Relaxed structures: Zn0.4375Cd0.5625Se/Zn0.1875Mg0.8125Se on InP(001)

Each layer is strained to the substrate's lattice, and an alloy is one quasirandom cell.

A superlattice of the two layers (Cd14Mg20Se48Zn14), relaxed in r2SCAN:
96
Lattice="8.3226 0 0 0 8.3226 0 0 0 35.401" pbc="T T T"
Zn 0.023 0.023 0.683
Cd 4.13 0.016 0.704
Zn 0.023 4.136 0.71
Cd 4.126 4.135 0.725
Se 6.353 0 2.096
Se 6.357 4.161 2.137
Se 1.962 0.095 2.191
Se 1.952 4.054 2.235
Zn 2.005 2.051 3.673
Cd 6.291 2.061 3.722
Cd 2.02 6.255 3.702
Cd 6.307 6.262 3.718
Se 4.021 2.074 5.077
Se 0.121 1.958 5.246
Se 4.158 6.239 5.23
Se 0.006 6.358 5.393
Zn 0.035 0.041 6.79
Cd 4.103 0.047 6.777
Cd 0.033 4.113 6.752
Cd 4.092 4.105 6.767
Se 6.348 0.121 8.191
Se 1.951 0.001 8.329
Se 6.239 4.045 8.29
Se 2.047 4.163 8.428
Zn 2.014 2.058 9.707
Zn 6.31 2.057 9.694
Zn 2.005 6.267 9.72
Cd 6.308 6.271 9.704
Se 4.161 2.054 10.917
Se 4.041 6.253 11.053
Se -0.001 2.076 11.152
Se 0.113 6.243 11.284
Zn 0.031 0.04 12.573
Cd 4.106 0.044 12.593
Zn 0.029 4.118 12.578
Cd 4.1 4.103 12.564
Se 6.346 0.009 13.96
Se 6.338 4.155 13.964
Se 1.954 0.122 14.102
Se 1.953 4.024 14.111
Cd 2.029 6.243 15.548
Zn 2.008 2.061 15.6
Cd 6.28 2.075 15.583
Cd 6.299 6.251 15.555
Se 4.043 2.083 17
Se 0.09 2.03 17.137
Se 4.164 6.24 17.093
Se 0.003 6.302 17.227
Mg 4.146 0.024 18.522
Mg 4.141 4.139 18.53
Zn 0.025 0.027 18.577
Mg 0.018 4.145 18.579
Se 2.038 0.011 20
Se 6.297 0.028 19.955
Se 6.236 4.147 20.005
Se 2.087 4.161 20.049
Mg 2.059 2.076 21.506
Mg 6.276 2.077 21.491
Mg 2.057 6.257 21.497
Mg 6.28 6.259 21.456
Se 4.172 2.081 22.923
Se 4.18 6.251 22.905
Se 0.003 2.088 23.032
Se 8.319 6.247 23.022
Zn 0.009 0.007 24.387
Mg 4.173 0 24.376
Zn 0.008 4.165 24.395
Mg 4.173 4.17 24.383
Se 2.037 0.003 25.787
Se 6.305 0.004 25.789
Se 2.03 4.164 25.809
Se 6.311 4.164 25.812
Mg 2.053 2.069 27.287
Mg 6.284 2.069 27.284
Mg 2.053 6.258 27.281
Mg 6.285 6.259 27.279
Se 4.171 2.082 28.73
Se 4.171 6.243 28.72
Se 0.005 2.021 28.812
Se 0.006 6.297 28.801
Mg 0.002 4.164 30.214
Mg 4.174 4.167 30.217
Zn 0.002 8.314 30.219
Mg 4.174 8.319 30.215
Se 2.019 8.315 31.632
Se 2.074 4.168 31.676
Se 6.263 4.175 31.698
Se 6.318 8.307 31.653
Mg 2.026 2.072 33.121
Mg 6.308 2.072 33.136
Mg 2.03 6.249 33.147
Mg 6.316 6.248 33.19
Se 4.16 2.078 34.483
Se 4.153 6.237 34.531
Se 0.012 2.086 34.708
Se 0.036 6.235 34.759
